Relaxed structures from a DFT study of interstitial H in amorphous In-Ga-Zn oxide (In:Ga:Zn = 5:1:3)

They can include metastable forms and reference structures, such as a clean host or a free molecule. Learned potentials proposed many of the starting structures, and made any amorphous part.

A periodic cell (Ga8HIn40O96Zn24, charge +1), relaxed in HSE06:
169
Lattice="12.9703 0 0 0 12.9703 0 0 0 12.9703" pbc="T T T"
Ga 4.863 8.264 0.016
In 3.671 5.009 0.169
O 7.723 0.985 0.273
O 3.396 2.857 0.325
O 10.836 3.454 0.262
O 3.521 9.458 0.284
O 12.733 12.091 0.495
In 6.181 2.878 0.823
O 9.028 11.211 0.824
O 5.419 12.048 0.754
In 9.196 2.282 0.937
Zn 0.912 0.543 1.037
O 0.946 7.795 0.966
O 9.648 8.021 1.202
O 5.586 4.957 1.257
In 10.877 12.181 1.289
In 7.351 12.263 1.446
O 0.744 2.528 1.549
In 7.282 6.282 1.526
O 5.855 7.866 1.539
O 12.285 5.659 1.736
Zn 12.13 3.681 1.822
O 9.244 5.472 1.812
In 12.736 9.467 1.814
O 10.448 1.041 1.964
O 3.022 4.94 2.237
Zn 3.034 9.364 2.176
O 2.474 0.364 2.345
In 2.811 2.64 2.341
O 7.774 2.986 2.343
In 9.187 9.702 2.31
O 1.461 10.441 2.322
O 5.107 1.857 2.38
In 4.372 12.506 2.452
In 1.211 6.391 2.621
O 11.041 10.647 2.727
In 10.63 6.84 2.764
O 7.318 10.464 2.88
O 2.945 7.561 3.067
In 4.698 5.963 3.175
Zn 5.808 9.204 3.169
O 7.817 0.192 3.266
O 12.366 7.95 3.288
O 4.281 10.509 3.308
O 11.062 3.385 3.494
In 8.928 4.348 3.603
O 7.002 5.708 3.579
O 12.6 12.969 3.649
Zn 11.304 1.481 3.708
In 1.364 11.869 3.735
In 6.733 1.858 3.832
O 9.21 8.229 3.756
O 0.853 4.886 4.057
O 2.78 2.716 4.41
O 5.31 7.716 4.405
O 5.171 12.889 4.38
Zn 11.99 4.693 4.63
O 10.236 5.749 4.615
In 7.728 11.697 4.667
O 0.078 10.352 4.878
In 11.502 11.735 4.943
O 8.208 3.052 4.998
Ga 12.729 8.573 5.037
Ga 2.249 4.344 5.101
O 3.75 5.468 5.128
Zn 6.971 6.914 5.13
In 3.216 7.768 5.137
O 2.567 12.482 5.31
In 3.882 1.301 5.396
Ga 9.54 8.918 5.385
O 9.617 10.792 5.379
O 10.73 0.776 5.516
O 1.101 7.43 5.466
In 4.532 11.174 5.49
O 5.769 2.196 5.714
O 6.534 10.355 5.656
O 11.129 8.252 6.034
O 3.307 9.647 6.027
Zn 9.27 1.898 6.185
O 8.103 0.016 6.328
O 8.13 8.062 6.336
Zn 6.926 3.761 6.363
O 12.22 5.253 6.519
O 6.497 5.625 6.653
In 10.494 6.365 6.777
O 1.73 4.261 6.92
O 12.596 12.154 6.933
Ga 7.239 9.505 7.146
In 1.527 12.898 7.107
O 3.118 7.134 7.23
In 6.555 0.939 7.321
O 3.085 1.353 7.308
In 4.479 5.64 7.321
In 1.046 6.378 7.344
O 5.177 12.303 7.302
Zn 11.565 0.937 7.379
Zn 9.276 11.887 7.356
O 7.901 2.53 7.573
O 10.747 2.733 7.742
In 12.636 3.643 7.838
In 2.766 9.204 7.92
O 4.693 3.731 8.023
O 9.213 5.326 7.956
O 8.682 10.228 8.036
O 0.425 1.67 8.117
O 0.875 8.368 8.12
H 5.508 10.626 8.096
O 5.731 9.675 8.189
Zn 2.813 3.166 8.299
O 2.573 11.559 8.393
In 7.372 6.114 8.556
O 10.531 12.637 8.594
Zn 12.186 11.441 8.674
In 4.048 0.134 8.891
O 11.037 7.439 8.875
In 9.109 3.364 9.063
O 12.907 5.314 9.073
O 5.333 6.73 9.087
O 5.898 1.183 9.325
In 9.691 8.958 9.306
O 7.87 7.884 9.441
O 2.669 5.038 9.527
O 7.243 4.337 9.752
Zn 5.256 8.607 9.771
O 11.543 9.999 9.786
O 3.034 1.785 9.922
In 5.405 3.195 9.883
Zn 11.123 5.872 9.94
In 12.88 8.375 9.885
O 3.414 9.241 9.851
O 0.495 12.136 10.115
Ga 10.294 0.406 10.286
In 0.783 1.304 10.257
O 8.844 1.519 10.256
Zn 4.042 6.077 10.399
In 2.36 10.976 10.462
O 10.205 4.356 10.619
Ga 1.188 5.137 10.594
O 11.716 1.42 10.662
O 0.46 3.38 10.915
O 3.981 12.208 10.996
O 0.703 6.939 11.105
In 7.158 0.787 11.184
O 1.006 9.694 11.315
O 7.127 11.72 11.285
Zn 11.526 3.123 11.425
O 4.97 4.613 11.38
Zn 7.578 8.073 11.372
O 9.248 9.136 11.418
Zn 6.873 4.929 11.61
O 5.895 9.053 11.636
O 10.409 12.079 11.579
In 12.336 11.109 11.652
Zn 8.814 11.018 11.823
In 3.644 1.224 11.921
O 5.585 2.001 11.855
O 11.003 6.633 12.005
Zn 5.405 11.083 11.975
O 1.619 1.014 12.207
O 3.782 6.957 12.201
O 7.809 6.448 12.402
Zn 2.053 8.294 12.362
O 1.611 5.032 12.533
In 9.613 5.122 12.644
Ga 10.441 8.308 12.572
Zn 1.33 3.084 12.723
O 7.955 3.703 12.707
Zn 12.939 6.371 12.92
O 11.686 9.563 12.968

A periodic cell (Ga8HIn40O96Zn24, charge +1), relaxed in r2SCAN:
169
Lattice="12.9703 0 0 0 12.9703 0 0 0 12.9703" pbc="T T T"
Ga 4.841 8.326 0.02
In 3.654 5.002 0.1
O 11.708 9.606 0.056
O 7.688 0.998 0.231
O 3.355 2.857 0.262
O 10.833 3.49 0.267
O 3.486 9.506 0.311
O 12.795 12.086 0.599
O 5.493 12.017 0.707
In 6.199 2.847 0.766
Zn 0.822 0.69 0.885
In 9.2 2.255 0.86
O 9.189 11.278 0.91
O 0.993 7.786 1.023
O 5.556 4.918 1.216
O 9.677 8.023 1.246
In 7.424 12.273 1.436
O 0.734 2.572 1.505
In 7.23 6.259 1.569
O 5.831 7.895 1.555
In 11.028 12.212 1.611
O 12.243 5.685 1.736
Zn 12.141 3.706 1.812
O 9.191 5.473 1.891
In 12.75 9.396 1.851
O 10.488 1.138 2.001
O 2.503 0.409 2.146
O 2.937 4.912 2.166
Zn 3.062 9.354 2.188
O 5.098 1.866 2.301
In 2.827 2.655 2.309
O 7.795 2.991 2.333
In 9.22 9.706 2.357
In 4.439 12.577 2.366
O 1.451 10.312 2.51
In 1.226 6.367 2.616
In 10.607 6.841 2.836
Zn 5.831 9.284 2.948
O 7.356 10.512 2.886
O 11.106 10.543 2.905
In 4.616 5.816 3.11
O 3.097 7.525 3.093
O 4.333 10.539 3.239
O 7.912 0.224 3.26
O 12.401 7.905 3.374
In 1.382 12.093 3.422
O 11.175 3.408 3.543
O 12.463 12.878 3.537
In 9.126 4.186 3.592
O 6.696 5.883 3.598
Zn 11.277 1.506 3.79
In 6.717 1.849 3.818
O 9.149 8.227 3.823
O 0.867 4.875 4.041
O 5.238 12.954 4.273
O 2.822 2.715 4.394
Zn 12.047 4.741 4.73
O 10.234 5.731 4.663
O 5.442 8.192 4.716
In 7.751 11.753 4.701
O 8.285 3.002 5.007
Ga 2.283 4.361 5.089
O 3.785 5.521 5.061
Ga 12.736 8.488 5.131
In 11.548 11.699 5.065
O 2.591 12.341 5.084
Zn 7.002 6.926 5.2
In 3.164 7.815 5.159
H 5.775 8.96 5.238
O 0.184 10.286 5.15
In 4.559 11.197 5.367
In 3.847 1.223 5.479
Ga 9.481 8.948 5.455
O 9.621 10.82 5.464
O 10.838 0.787 5.576
O 1.116 7.366 5.576
O 5.738 2.288 5.655
O 6.535 10.395 5.7
O 11.102 8.292 6.065
O 3.145 9.774 6.058
Zn 9.336 1.909 6.31
Zn 6.97 3.788 6.283
O 8.131 0.073 6.357
O 8.097 8.119 6.437
O 12.22 5.301 6.583
In 1.557 11.231 6.574
O 6.511 5.614 6.653
O 1.863 4.422 6.896
In 10.497 6.425 6.859
O 12.691 12.133 6.968
O 5.021 12.552 6.987
O 2.855 1.19 7.239
O 3.331 7.202 7.158
In 6.521 1.008 7.289
Zn 11.845 1.009 7.344
In 4.474 5.545 7.344
Ga 7.1 9.556 7.296
Zn 9.283 11.941 7.421
O 7.842 2.592 7.577
In 1.262 6.425 7.579
O 10.633 2.702 7.767
Zn 2.553 2.907 7.983
O 4.455 3.635 8.013
In 12.392 3.811 8.03
O 9.222 5.376 8.059
In 3.338 9.089 8.111
O 5.514 9.401 8.102
O 8.544 10.346 8.148
O 0.419 2.036 8.168
O 1.16 8.506 8.2
O 2.688 11.256 8.384
O 10.612 12.738 8.541
In 7.352 6.143 8.594
In 3.887 0.099 8.713
Zn 12.229 11.548 8.744
O 10.984 7.552 8.878
In 9.022 3.38 9.117
O 5.354 6.665 9.106
O 12.771 5.504 9.172
O 5.819 1.104 9.281
O 2.47 5.644 9.412
In 9.643 9.074 9.359
O 7.819 7.934 9.556
O 7.14 4.306 9.746
In 5.222 3.142 9.847
In 12.911 8.468 9.828
Zn 5.552 8.594 9.842
O 11.54 10.074 9.798
O 3.054 1.812 9.881
Zn 10.977 6.007 9.999
O 0.573 12.172 10.125
Ga 10.325 0.473 10.245
In 0.803 1.365 10.153
O 3.577 9.093 10.169
O 8.828 1.526 10.254
Zn 3.976 6.292 10.406
In 2.425 10.883 10.491
O 10.172 4.394 10.64
Ga 1.117 5.302 10.612
O 11.739 1.488 10.68
O 0.47 3.495 10.859
O 3.998 12.199 10.968
In 7.103 0.766 11.097
O 0.618 7.08 11.204
O 4.839 4.664 11.288
O 7.199 11.703 11.296
Zn 11.554 3.207 11.416
O 0.985 9.742 11.374
Zn 7.653 8.087 11.521
O 9.272 9.194 11.495
O 10.456 12.131 11.518
Zn 6.769 4.922 11.574
O 5.991 9.094 11.745
In 12.359 11.184 11.695
O 5.558 2.017 11.802
In 3.618 1.187 11.87
Zn 5.444 11.092 11.912
Zn 8.9 11.101 11.899
O 10.944 6.656 12.027
O 1.567 1.089 12.123
O 3.768 6.992 12.272
Zn 2.046 8.298 12.338
O 7.744 6.413 12.446
O 1.577 5.108 12.524
Ga 10.478 8.348 12.614
Zn 1.33 3.147 12.651
O 7.926 3.706 12.663
In 9.56 5.137 12.671
Zn 12.889 6.409 12.953

A periodic cell (Ga8HIn40O96Zn24, charge +1), relaxed in HSE06:
169
Lattice="12.9703 0 0 0 12.9703 0 0 0 12.9703" pbc="T T T"
Ga 4.843 8.324 0.017
In 3.667 5.002 0.086
O 11.742 9.591 0.052
O 7.692 0.993 0.238
O 3.368 2.861 0.255
O 10.807 3.479 0.279
O 3.481 9.481 0.327
O 12.776 12.118 0.571
O 5.526 11.984 0.746
In 6.205 2.843 0.764
Zn 0.853 0.69 0.857
In 9.193 2.244 0.874
O 9.189 11.276 0.916
O 0.986 7.78 1.031
O 5.552 4.904 1.204
O 9.725 8.034 1.258
O 0.747 2.578 1.492
O 5.838 7.904 1.547
In 7.444 12.276 1.456
In 7.202 6.242 1.575
In 11.036 12.197 1.603
O 12.247 5.679 1.74
Zn 12.143 3.701 1.805
O 9.167 5.481 1.903
In 12.743 9.378 1.87
O 10.438 1.091 2.019
O 2.508 0.411 2.148
O 2.941 4.929 2.148
Zn 3.048 9.372 2.203
O 5.113 1.87 2.288
In 2.826 2.667 2.287
O 7.806 2.986 2.342
In 9.234 9.7 2.359
In 4.441 12.586 2.354
O 1.427 10.33 2.507
In 1.226 6.364 2.606
In 10.605 6.835 2.838
Zn 5.839 9.301 2.946
O 7.391 10.504 2.906
O 11.113 10.534 2.879
In 4.585 5.833 3.112
O 3.073 7.531 3.118
O 4.333 10.555 3.237
O 7.846 0.211 3.292
O 12.403 7.891 3.385
In 1.385 12.106 3.417
O 11.183 3.379 3.532
In 9.158 4.166 3.583
O 6.635 5.91 3.587
O 12.463 12.852 3.553
Zn 11.264 1.476 3.789
In 6.709 1.865 3.814
O 9.175 8.225 3.817
O 0.879 4.896 4.039
O 5.156 0.015 4.268
O 2.83 2.744 4.362
O 10.247 5.712 4.636
Zn 12.055 4.727 4.712
O 5.424 8.218 4.72
In 7.782 11.736 4.72
O 8.296 3.009 5.001
Ga 2.285 4.376 5.09
O 3.78 5.534 5.063
Ga 12.723 8.458 5.146
In 11.559 11.69 5.085
O 2.552 12.339 5.094
Zn 6.961 6.938 5.199
In 3.145 7.821 5.173
H 5.748 8.984 5.239
O 0.157 10.253 5.178
In 3.831 1.25 5.445
In 4.542 11.224 5.36
Ga 9.482 8.93 5.454
O 9.637 10.803 5.452
O 10.833 0.771 5.582
O 5.744 2.286 5.646
O 1.113 7.363 5.619
O 6.516 10.429 5.699
O 11.087 8.249 6.07
O 3.148 9.783 6.06
Zn 9.33 1.907 6.318
Zn 6.985 3.787 6.283
O 8.124 0.056 6.378
O 8.069 8.143 6.411
O 12.199 5.247 6.571
In 1.542 11.211 6.564
O 6.518 5.616 6.656
O 1.867 4.431 6.894
In 10.519 6.392 6.87
O 12.687 12.106 6.974
O 5.016 12.555 6.991
O 2.885 1.249 7.206
O 3.351 7.215 7.162
In 6.509 1.007 7.276
Zn 11.84 0.996 7.345
In 4.5 5.573 7.337
Ga 7.097 9.572 7.278
Zn 9.269 11.936 7.457
O 7.83 2.583 7.586
In 1.296 6.42 7.606
O 10.624 2.704 7.781
Zn 2.586 2.941 8
O 4.47 3.687 8.042
In 12.391 3.794 8.024
O 9.203 5.368 8.022
In 3.351 9.108 8.104
O 5.525 9.398 8.097
O 8.557 10.316 8.145
O 0.397 2.022 8.178
O 1.185 8.489 8.222
O 2.67 11.283 8.371
In 7.363 6.148 8.594
O 10.612 12.739 8.551
In 3.865 0.125 8.676
Zn 12.223 11.55 8.762
O 10.985 7.536 8.886
In 9.027 3.382 9.111
O 12.776 5.484 9.149
O 5.37 6.667 9.108
O 5.808 1.123 9.268
O 2.461 5.646 9.418
In 9.65 9.05 9.363
O 7.843 7.91 9.571
O 3.015 1.79 9.848
In 5.293 3.16 9.827
O 7.166 4.321 9.751
In 12.925 8.474 9.825
Zn 5.553 8.606 9.839
O 11.546 10.05 9.792
Zn 11.013 6.008 10.034
O 3.589 9.139 10.147
O 0.565 12.175 10.14
In 0.781 1.366 10.157
Ga 10.324 0.472 10.254
O 8.826 1.524 10.254
Zn 3.989 6.262 10.396
In 2.428 10.903 10.473
O 10.158 4.402 10.643
Ga 1.108 5.302 10.609
O 11.731 1.484 10.7
O 0.448 3.505 10.87
O 3.984 12.213 10.983
In 7.109 0.771 11.099
O 0.582 7.07 11.193
O 4.853 4.645 11.279
O 7.202 11.721 11.292
Zn 11.53 3.208 11.416
O 1.002 9.747 11.352
Zn 7.658 8.085 11.53
O 9.283 9.186 11.498
O 10.462 12.106 11.493
Zn 6.778 4.923 11.588
O 5.992 9.093 11.744
In 12.365 11.171 11.695
In 3.621 1.22 11.819
O 5.568 2.014 11.793
Zn 5.451 11.113 11.916
Zn 8.9 11.097 11.902
O 10.931 6.644 12.049
O 1.585 1.115 12.105
O 3.787 6.985 12.258
Zn 2.043 8.31 12.35
O 1.6 5.115 12.504
O 7.747 6.412 12.467
Zn 1.342 3.158 12.64
Ga 10.494 8.35 12.616
O 7.923 3.702 12.68
In 9.55 5.132 12.688
Zn 12.891 6.407 12.956

A periodic cell (Ga8HIn40O96Zn24, charge -1), relaxed in r2SCAN:
169
Lattice="12.9703 0 0 0 12.9703 0 0 0 12.9703" pbc="T T T"
Ga 4.878 8.304 0.065
In 3.695 5.026 0.167
O 7.675 1.026 0.268
O 3.388 2.868 0.313
O 10.833 3.483 0.277
O 3.54 9.514 0.325
O 12.771 12.138 0.593
O 5.36 12.165 0.679
In 6.194 2.856 0.803
Zn 0.839 0.705 0.93
In 9.203 2.263 0.921
O 9.17 11.311 0.945
O 1.02 7.761 0.976
O 5.596 4.926 1.236
O 9.688 8.065 1.206
In 7.343 12.246 1.382
O 0.749 2.603 1.537
In 7.269 6.254 1.575
O 5.791 7.8 1.62
O 12.257 5.677 1.709
In 12.786 9.35 1.747
In 11.038 12.189 1.69
Zn 12.108 3.693 1.849
O 9.234 5.469 1.837
O 10.508 1.133 2.023
O 2.436 0.403 2.248
O 3.021 4.951 2.245
Zn 3.049 9.353 2.199
O 5.069 1.893 2.358
In 2.863 2.676 2.366
O 7.78 3.001 2.35
In 9.194 9.731 2.409
O 1.444 10.353 2.429
In 4.355 12.521 2.427
In 1.216 6.355 2.623
O 11.196 10.37 2.671
In 10.614 6.851 2.786
O 7.237 10.479 2.757
O 2.936 7.567 3.102
O 7.848 0.226 3.203
In 4.697 5.991 3.208
Zn 5.837 9.181 3.175
O 4.311 10.492 3.274
O 12.439 7.869 3.352
O 11.093 3.428 3.547
In 1.263 12.035 3.502
In 8.95 4.325 3.637
O 6.936 5.686 3.634
O 12.316 12.777 3.639
O 9.013 8.078 3.708
Zn 11.22 1.521 3.829
In 6.704 1.851 3.827
O 0.834 4.855 4.05
O 5.235 12.915 4.293
O 2.783 2.679 4.455
O 5.297 7.778 4.475
In 7.687 11.75 4.628
Zn 11.991 4.748 4.716
O 10.212 5.764 4.655
O 9.505 10.675 4.737
O 8.276 2.985 5.023
Ga 2.245 4.344 5.109
O 3.755 5.459 5.112
Ga 12.73 8.531 5.088
O 2.601 12.322 5.075
Zn 6.957 6.933 5.173
In 3.177 7.817 5.162
O 0.183 10.343 5.179
Ga 9.415 8.903 5.285
In 11.461 11.713 5.317
In 4.579 11.128 5.384
In 3.855 1.181 5.499
O 1.102 7.424 5.616
O 6.531 10.341 5.59
O 10.875 0.882 5.654
O 5.758 2.222 5.705
O 11.047 8.323 5.952
O 3.14 9.763 6.091
Zn 9.367 1.933 6.327
Zn 6.964 3.741 6.319
O 8.105 8.111 6.393
O 8.205 12.937 6.359
O 12.184 5.374 6.56
In 1.605 11.258 6.613
O 6.522 5.578 6.664
In 10.454 6.481 6.825
O 1.745 4.399 6.914
H 10.72 10.963 6.881
O 5.059 12.498 7.012
O 12.864 12.3 7.052
O 3.317 7.192 7.171
Ga 7.07 9.552 7.19
In 6.6 0.913 7.295
O 2.895 1.164 7.279
In 4.482 5.545 7.322
Zn 11.888 1.086 7.424
Zn 9.423 11.9 7.457
O 7.891 2.537 7.591
In 1.255 6.471 7.588
O 10.69 2.773 7.806
Zn 2.528 2.89 7.981
O 4.409 3.647 8.029
In 12.464 3.879 7.971
O 9.231 5.401 8.072
In 3.362 9.073 8.134
O 5.526 9.376 8.077
O 8.454 10.369 8.134
O 0.485 2.109 8.256
O 1.182 8.534 8.257
O 2.749 11.252 8.41
In 7.347 6.131 8.603
O 10.666 12.862 8.621
In 3.944 0.092 8.748
Zn 12.243 11.598 8.735
O 10.972 7.589 8.849
In 9.044 3.388 9.127
O 5.356 6.662 9.103
O 12.787 5.537 9.177
O 5.875 1.092 9.286
In 9.623 9.117 9.305
O 2.485 5.656 9.418
O 7.814 7.927 9.559
O 7.136 4.284 9.739
Zn 5.606 8.6 9.837
O 11.545 10.114 9.765
O 3.127 1.81 9.939
In 5.181 3.122 9.858
In 12.9 8.504 9.861
Zn 10.972 6.025 9.96
O 0.61 12.196 10.149
In 0.844 1.386 10.216
O 3.635 9.099 10.189
Ga 10.364 0.523 10.326
O 8.859 1.567 10.322
Zn 3.997 6.281 10.42
In 2.455 10.887 10.491
O 10.199 4.4 10.633
Ga 1.142 5.318 10.623
O 11.801 1.477 10.827
O 0.502 3.522 10.906
O 4.024 12.197 10.972
In 7.129 0.785 11.136
O 0.632 7.089 11.199
O 4.839 4.657 11.305
Zn 11.586 3.238 11.438
O 1.029 9.756 11.374
O 7.184 11.725 11.438
Zn 7.677 8.08 11.524
O 9.271 9.212 11.451
O 10.451 12.123 11.529
Zn 6.771 4.892 11.582
In 12.376 11.223 11.694
O 5.575 2.034 11.815
O 6.018 9.088 11.784
In 3.668 1.161 11.944
Zn 8.915 11.094 11.946
O 10.939 6.655 11.99
Zn 5.407 11.067 11.97
O 1.619 1.099 12.176
O 3.795 6.997 12.281
Zn 2.09 8.3 12.323
O 7.746 6.404 12.429
O 1.628 5.131 12.543
Ga 10.476 8.357 12.573
Zn 1.37 3.175 12.699
O 7.937 3.703 12.674
In 9.57 5.129 12.652
Zn 12.894 6.41 12.935
O 11.796 9.538 12.865

A periodic cell (Ga8HIn40O96Zn24, charge -1), relaxed in HSE06:
169
Lattice="12.9703 0 0 0 12.9703 0 0 0 12.9703" pbc="T T T"
In 3.728 5.008 0.118
Ga 4.857 8.28 0.067
O 7.686 0.982 0.257
O 3.384 2.867 0.291
O 10.857 3.48 0.291
O 3.513 9.47 0.348
O 12.756 12.18 0.573
O 5.422 12.089 0.723
In 6.261 2.762 0.758
Zn 0.887 0.709 0.909
In 9.235 2.224 0.868
O 5.728 4.809 0.88
O 9.168 11.288 0.949
O 1.002 7.765 0.992
O 9.761 8.071 1.234
In 7.372 12.227 1.423
O 0.798 2.613 1.539
In 7.204 6.156 1.584
O 5.711 7.728 1.643
O 12.262 5.679 1.733
In 11.043 12.169 1.673
Zn 12.158 3.695 1.833
In 12.766 9.336 1.781
O 9.201 5.458 1.868
O 10.466 1.087 2.037
O 2.458 0.406 2.243
O 3.138 5.01 2.21
Zn 3.019 9.386 2.216
O 5.103 1.894 2.322
In 2.912 2.706 2.34
O 7.836 2.968 2.334
In 9.205 9.709 2.422
O 1.405 10.376 2.434
In 4.368 12.532 2.403
In 1.205 6.383 2.627
O 11.185 10.376 2.668
In 10.6 6.84 2.799
O 7.267 10.453 2.786
O 7.798 0.207 3.24
O 2.864 7.614 3.172
Zn 5.819 9.202 3.174
In 4.614 6.142 3.268
O 4.299 10.521 3.27
O 12.428 7.864 3.381
O 11.174 3.377 3.543
In 1.28 12.062 3.492
In 9.125 4.191 3.586
O 6.702 5.722 3.585
O 9.02 8.064 3.717
O 12.329 12.745 3.657
Zn 11.248 1.467 3.828
In 6.711 1.874 3.809
O 0.875 4.877 4.029
O 5.163 12.952 4.276
O 2.823 2.731 4.415
O 5.234 7.878 4.538
O 10.238 5.715 4.617
Zn 12.038 4.748 4.707
In 7.729 11.738 4.659
O 9.517 10.654 4.763
O 8.304 2.996 5.007
Ga 2.255 4.366 5.123
Ga 12.7 8.506 5.128
O 2.565 12.332 5.085
O 3.721 5.519 5.151
Zn 6.883 6.944 5.165
In 3.116 7.869 5.225
O 0.159 10.306 5.225
Ga 9.394 8.881 5.3
In 11.476 11.699 5.343
In 4.563 11.167 5.37
In 3.851 1.217 5.463
O 6.511 10.409 5.617
O 10.871 0.865 5.66
O 5.777 2.236 5.671
O 1.07 7.415 5.688
O 11.01 8.269 5.968
O 3.139 9.805 6.121
Zn 9.367 1.935 6.35
Zn 6.989 3.764 6.291
O 8.044 8.133 6.367
O 8.201 12.941 6.383
O 12.151 5.31 6.558
In 1.592 11.26 6.611
O 6.524 5.592 6.661
In 10.463 6.435 6.84
O 1.736 4.41 6.914
H 10.726 10.948 6.887
O 5.044 12.534 6.995
O 12.862 12.283 7.067
O 2.908 1.228 7.229
O 3.327 7.231 7.21
Ga 7.055 9.571 7.187
In 6.587 0.934 7.266
In 4.499 5.587 7.3
Zn 11.88 1.074 7.427
Zn 9.411 11.891 7.482
O 7.869 2.556 7.594
In 1.289 6.473 7.644
O 10.67 2.77 7.828
Zn 2.543 2.926 7.995
O 4.42 3.702 8.023
In 12.448 3.865 7.986
O 9.191 5.39 8.035
O 5.53 9.409 8.1
O 8.472 10.333 8.133
In 3.377 9.115 8.158
O 0.459 2.103 8.259
O 1.206 8.54 8.293
O 2.73 11.298 8.416
In 7.342 6.128 8.622
O 10.663 12.852 8.631
In 3.915 0.129 8.697
Zn 12.229 11.589 8.752
O 10.96 7.573 8.859
In 9.034 3.395 9.138
O 5.364 6.683 9.087
O 12.787 5.526 9.167
O 5.855 1.113 9.252
In 9.617 9.087 9.321
O 2.455 5.671 9.416
O 7.819 7.907 9.588
In 5.268 3.147 9.796
O 7.157 4.308 9.786
O 11.538 10.091 9.776
O 3.074 1.79 9.882
In 12.914 8.524 9.87
Zn 5.62 8.615 9.85
Zn 11.009 6.038 10.005
In 0.814 1.383 10.21
O 3.658 9.169 10.196
O 0.589 12.199 10.166
Ga 10.357 0.517 10.327
O 8.844 1.545 10.298
Zn 4.002 6.256 10.383
In 2.455 10.925 10.494
O 10.202 4.409 10.627
Ga 1.132 5.322 10.631
O 11.781 1.485 10.824
O 0.495 3.53 10.909
O 4.014 12.221 11
In 7.125 0.76 11.105
O 4.791 4.618 11.216
O 0.603 7.09 11.197
Zn 11.577 3.247 11.43
O 1.042 9.773 11.362
O 7.191 11.713 11.37
O 9.281 9.193 11.47
O 10.452 12.114 11.523
Zn 7.684 8.055 11.554
Zn 6.715 4.856 11.694
In 12.377 11.219 11.703
O 5.589 2.008 11.781
O 6.023 9.069 11.818
In 3.656 1.215 11.862
Zn 8.911 11.086 11.944
O 10.94 6.642 12.024
Zn 5.423 11.079 11.959
O 1.625 1.119 12.147
O 3.804 6.979 12.246
Zn 2.079 8.307 12.332
O 1.639 5.14 12.537
O 7.77 6.384 12.469
O 8.031 3.626 12.627
Ga 10.5 8.358 12.585
Zn 1.383 3.183 12.688
In 9.567 5.114 12.665
Zn 12.896 6.406 12.947
O 11.82 9.54 12.879
